Relaxed structures from a DFT study of one impact of a neutral 15 eV Ar atom on Si(100)-(2×1), with one Br on each dimer atom; incident along the normal, on a line that passes 0.93 Å from Br 2.1 Å above the top and 0.70 Å from Si at the top

They can include metastable forms, forms that only their symmetry keeps from distorting, and reference structures, such as a clean host or a free molecule. Many lattices were held, and may come from another functional. Learned potentials proposed many of the starting structures, and made any amorphous part.

A slab (16 Br, 32 H and 144 Si atoms), relaxed in r2SCAN with the first 64 atoms held:
192
Lattice="10.8715 10.8715 0 -10.8715 10.8715 0 0 0 27.7" pbc="T T F"
H 0.806 0.806 2.004
H 1.912 1.912 2.004
H -1.914 3.522 2
H 3.524 3.524 2.004
H -0.804 4.632 2
H 4.63 4.63 2.004
H -4.63 6.241 2.004
H 0.804 6.24 2
H 6.242 6.242 2.004
H -3.524 7.348 2.004
H 1.914 7.349 2
H 7.348 7.348 2.004
H -7.35 8.958 2
H -1.912 8.959 2.004
H 3.522 8.958 2
H 8.959 8.959 2.004
H -6.24 10.067 2
H -0.806 10.066 2.004
H 4.632 10.067 2
H 10.066 10.066 2.004
H -4.632 11.676 2
H 0.806 11.677 2.004
H 6.24 11.676 2
H -3.522 12.785 2
H 1.912 12.784 2.004
H 7.349 12.785 2
H -1.914 14.394 2
H 3.524 14.395 2.004
H -0.804 15.503 2
H 4.63 15.502 2.004
H 0.804 17.111 2
H 1.914 18.221 2
Si 0 0 2.927
Si -2.718 2.718 2.927
Si 2.718 2.718 2.927
Si -5.436 5.436 2.927
Si 0 5.436 2.927
Si 5.436 5.436 2.927
Si -8.154 8.154 2.927
Si -2.718 8.154 2.927
Si 2.718 8.154 2.927
Si 8.154 8.154 2.927
Si -5.436 10.872 2.927
Si 0 10.872 2.927
Si 5.436 10.872 2.927
Si -2.718 13.589 2.927
Si 2.718 13.589 2.927
Si 0 16.307 2.927
Si -1.359 1.359 4.286
Si -4.077 4.077 4.286
Si 1.359 4.077 4.286
Si -6.795 6.795 4.286
Si -1.359 6.795 4.286
Si 4.077 6.795 4.286
Si -9.513 9.513 4.286
Si -4.077 9.513 4.286
Si 1.359 9.513 4.286
Si 6.795 9.513 4.286
Si -6.795 12.231 4.286
Si -1.359 12.231 4.286
Si 4.077 12.231 4.286
Si -4.077 14.948 4.286
Si 1.359 14.948 4.286
Si -1.359 17.666 4.286
Si -2.723 5.441 5.625
Si -0.006 8.159 5.625
Si -8.159 10.877 5.625
Si 2.712 10.877 5.625
Si -5.441 13.595 5.625
Si 5.43 13.595 5.625
Si -2.723 16.313 5.625
Si -0.006 19.031 5.625
Si -0.004 2.722 5.657
Si 2.714 5.44 5.657
Si -5.44 8.158 5.657
Si 5.431 8.158 5.657
Si -2.722 10.876 5.657
Si 8.149 10.876 5.657
Si -0.004 13.594 5.657
Si 2.714 16.312 5.657
Si -1.383 4.101 6.998
Si -4.066 6.784 6.997
Si 1.335 6.819 6.998
Si -6.819 9.537 6.998
Si -1.349 9.502 6.997
Si 4.053 9.536 6.998
Si -9.502 12.22 6.997
Si 1.369 12.22 6.997
Si -4.101 12.254 6.998
Si 6.771 12.254 6.998
Si -6.784 14.938 6.997
Si 4.087 14.938 6.997
Si -1.383 14.972 6.998
Si -4.066 17.656 6.997
Si 1.335 17.69 6.998
Si -1.349 20.374 6.997
Si -2.763 2.763 8.356
Si -5.424 5.424 8.355
Si -0.044 5.48 8.355
Si -2.706 8.142 8.355
Si -8.198 8.198 8.356
Si 2.673 8.198 8.356
Si -10.86 10.86 8.355
Si -5.48 10.916 8.355
Si 0.012 10.86 8.355
Si 5.391 10.916 8.355
Si -8.142 13.578 8.355
Si -2.763 13.634 8.356
Si 2.73 13.578 8.355
Si -5.424 16.296 8.355
Si -0.044 16.352 8.355
Si -2.706 19.013 8.355
Si -1.376 1.376 9.625
Si 1.342 4.094 9.625
Si -6.812 6.812 9.625
Si 4.06 6.812 9.625
Si -4.094 9.53 9.625
Si 6.778 9.53 9.625
Si -1.376 12.248 9.625
Si 1.342 14.966 9.625
Si -4.096 4.097 9.8
Si -1.378 6.814 9.799
Si -9.532 9.533 9.8
Si 1.34 9.533 9.8
Si -6.814 12.25 9.8
Si 4.058 12.25 9.799
Si -4.096 14.968 9.8
Si -1.378 17.686 9.799
Si -0.016 2.735 10.948
Si 2.701 5.452 10.948
Si -5.452 8.17 10.948
Si 5.419 8.17 10.948
Si -2.734 10.888 10.949
Si 8.137 10.888 10.949
Si -0.016 13.606 10.948
Si 2.701 16.324 10.948
Si -2.74 5.459 11.192
Si -0.022 8.177 11.193
Si -8.176 10.895 11.192
Si 2.696 10.895 11.192
Si -5.458 13.612 11.193
Si 5.413 13.612 11.193
Si -2.74 16.331 11.192
Si -0.022 19.048 11.193
Si 1.272 1.446 12.439
Si -1.312 4.03 12.428
Si 3.99 4.164 12.439
Si 1.406 6.748 12.428
Si -4.164 6.882 12.439
Si 6.708 6.882 12.439
Si -6.748 9.466 12.428
Si 4.124 9.466 12.428
Si -1.446 9.6 12.439
Si 9.425 9.6 12.439
Si -4.03 12.184 12.428
Si 6.842 12.184 12.428
Si 1.272 12.318 12.439
Si -1.312 14.902 12.428
Si 3.99 15.036 12.439
Si 1.406 17.62 12.428
Si -0.526 0.526 13.642
Si -2.233 2.233 13.636
Si 2.191 3.245 13.643
Si 0.484 4.952 13.636
Si -5.962 5.962 13.642
Si 4.91 5.962 13.642
Si -7.669 7.669 13.636
Si 3.203 7.669 13.636
Si -3.245 8.68 13.643
Si 7.627 8.68 13.643
Si -4.952 10.388 13.637
Si 5.92 10.388 13.637
Si -0.526 11.398 13.642
Si -2.233 13.105 13.636
Si 2.191 14.116 13.643
Si 0.484 15.823 13.636
Br -0.011 0.011 15.742
Br -2.742 2.742 15.74
Br 2.705 2.731 15.743
Br -5.446 5.445 15.741
Br 5.425 5.445 15.741
Br -0.029 5.465 15.738
Br -8.178 8.178 15.74
Br -2.731 8.167 15.744
Br 2.693 8.178 15.74
Br 8.14 8.167 15.744
Br -5.465 10.901 15.738
Br -0.011 10.882 15.742
Br 5.407 10.901 15.738
Br -2.742 13.614 15.74
Br 2.705 13.602 15.743
Br -0.029 16.337 15.738

A slab after an impact (16 Br, 32 H and 144 Si atoms), relaxed in r2SCAN with the first 64 atoms held:
192
Lattice="10.8715 10.8715 0 -10.8715 10.8715 0 0 0 27.7" pbc="T T F"
H 0.806 0.806 2.004
H 1.912 1.912 2.004
H -1.914 3.522 2
H 3.524 3.524 2.004
H -0.804 4.632 2
H 4.63 4.63 2.004
H -4.63 6.241 2.004
H 0.804 6.24 2
H 6.242 6.242 2.004
H -3.524 7.348 2.004
H 1.914 7.349 2
H 7.348 7.348 2.004
H -7.35 8.958 2
H -1.912 8.959 2.004
H 3.522 8.958 2
H 8.959 8.959 2.004
H -6.24 10.067 2
H -0.806 10.066 2.004
H 4.632 10.067 2
H 10.066 10.066 2.004
H -4.632 11.676 2
H 0.806 11.677 2.004
H 6.24 11.676 2
H -3.522 12.785 2
H 1.912 12.784 2.004
H 7.349 12.785 2
H -1.914 14.394 2
H 3.524 14.395 2.004
H -0.804 15.503 2
H 4.63 15.502 2.004
H 0.804 17.111 2
H 1.914 18.221 2
Si 0 0 2.927
Si -2.718 2.718 2.927
Si 2.718 2.718 2.927
Si -5.436 5.436 2.927
Si 0 5.436 2.927
Si 5.436 5.436 2.927
Si -8.154 8.154 2.927
Si -2.718 8.154 2.927
Si 2.718 8.154 2.927
Si 8.154 8.154 2.927
Si -5.436 10.872 2.927
Si 0 10.872 2.927
Si 5.436 10.872 2.927
Si -2.718 13.589 2.927
Si 2.718 13.589 2.927
Si 0 16.307 2.927
Si -1.359 1.359 4.286
Si -4.077 4.077 4.286
Si 1.359 4.077 4.286
Si -6.795 6.795 4.286
Si -1.359 6.795 4.286
Si 4.077 6.795 4.286
Si -9.513 9.513 4.286
Si -4.077 9.513 4.286
Si 1.359 9.513 4.286
Si 6.795 9.513 4.286
Si -6.795 12.231 4.286
Si -1.359 12.231 4.286
Si 4.077 12.231 4.286
Si -4.077 14.948 4.286
Si 1.359 14.948 4.286
Si -1.359 17.666 4.286
Si -2.707 5.424 5.631
Si 0.002 8.154 5.628
Si -8.151 10.867 5.621
Si -2.722 10.872 5.642
Si 2.719 10.87 5.625
Si -5.446 13.594 5.613
Si -0.001 13.591 5.647
Si 5.436 13.587 5.626
Si -2.721 16.311 5.62
Si 2.716 16.314 5.642
Si -0.004 19.037 5.613
Si 0.002 2.716 5.653
Si 2.717 5.437 5.652
Si -5.419 8.137 5.653
Si 5.439 8.151 5.65
Si 8.152 10.872 5.653
Si -1.365 4.084 7.012
Si -4.041 6.761 7.009
Si 1.346 6.807 7.001
Si -6.798 9.517 6.968
Si -1.357 9.493 6.985
Si 4.065 9.524 6.992
Si -9.494 12.214 6.989
Si -4.112 12.241 6.963
Si 1.374 12.213 6.986
Si 6.777 12.242 7.002
Si -6.782 14.934 6.991
Si 4.097 14.947 6.978
Si -1.379 14.967 6.979
Si -4.062 17.651 6.997
Si 1.347 17.703 6.966
Si -1.342 20.374 6.99
Si -8.151 8.169 8.322
Si -10.832 10.836 8.345
Si -5.452 10.871 8.322
Si -0.005 10.863 8.329
Si -8.114 13.551 8.347
Si -2.778 13.619 8.3
Si 2.73 13.596 8.32
Si -0.032 16.369 8.301
Si -2.688 19 8.347
Si -0.011 5.457 8.373
Si -2.669 8.112 8.367
Si 2.702 8.181 8.352
Si 5.403 10.888 8.358
Si 8.134 13.597 8.367
Si -5.409 16.278 8.35
Si 5.479 16.252 8.364
Si 1.386 4.065 9.633
Si -6.776 6.785 9.609
Si 4.07 6.777 9.636
Si -4.067 9.504 9.607
Si 6.812 9.519 9.635
Si 9.523 12.205 9.634
Si -1.417 12.253 9.579
Si 1.341 15.002 9.572
Si -1.324 6.792 9.83
Si -9.472 9.504 9.754
Si 1.307 9.482 9.757
Si -6.777 12.199 9.757
Si 4.083 12.277 9.761
Si -4.081 14.936 9.779
Si 6.804 14.907 9.824
Si -1.357 17.665 9.78
Si -0.206 13.805 10.814
Si 0.02 2.698 10.938
Si -5.409 8.134 10.93
Si 5.475 8.117 10.93
Si -2.699 10.85 10.927
Si 2.316 11.248 10.909
Si 2.731 16.299 10.916
Si 2.759 5.402 10.981
Si 8.187 10.829 10.98
Si -5.398 13.516 11.149
Si 0.066 19.003 11.127
Si -2.708 5.423 11.193
Si -8.123 10.851 11.164
Si 5.443 13.537 11.24
Si -2.73 16.308 11.173
Si 0.017 8.17 11.254
Si 0.903 12.483 12.282
Si 1.322 1.401 12.41
Si -1.273 3.992 12.414
Si -4.114 6.86 12.44
Si -6.696 9.43 12.406
Si -1.354 9.691 12.442
Si -3.961 12.146 12.422
Si -6.809 14.909 12.406
Si 4.004 15 12.412
Si 1.449 17.59 12.408
Si -1.313 20.404 12.4
Si 1.497 6.717 12.471
Si 6.757 6.825 12.469
Si 6.882 12.074 12.492
Si -1.376 14.923 12.486
Si 4.626 8.967 12.883
Br 3.016 10.613 13.076
Si 2.145 14.073 13.5
Si -0.467 0.487 13.621
Si -2.183 2.193 13.625
Si 2.233 3.193 13.621
Si 0.526 4.907 13.621
Si -7.63 7.644 13.608
Si -3.15 8.684 13.594
Si -4.9 10.352 13.602
Si -2.117 12.976 13.636
Si 0.5 15.814 13.613
Si 4.94 16.801 13.617
Si 5.057 5.697 13.709
Si 7.916 8.506 13.695
Si 3.338 7.305 13.858
Si 6.305 10.215 13.88
Si -0.393 11.323 13.873
Br 2.647 13.354 15.555
Br -2.703 2.723 15.721
Br -0.012 5.408 15.719
Br -8.164 8.162 15.703
Br -2.611 8.25 15.719
Br -5.441 10.857 15.696
Br -2.67 13.513 15.744
Br -8.143 13.583 15.733
Br 5.422 16.283 15.726
Br -2.375 18.709 15.724
Br 0 21.735 15.737
Br -5.192 16.052 15.766
Br 0.163 16.185 15.779
Br 2.804 7.951 15.915
Br 5.722 10.692 15.967
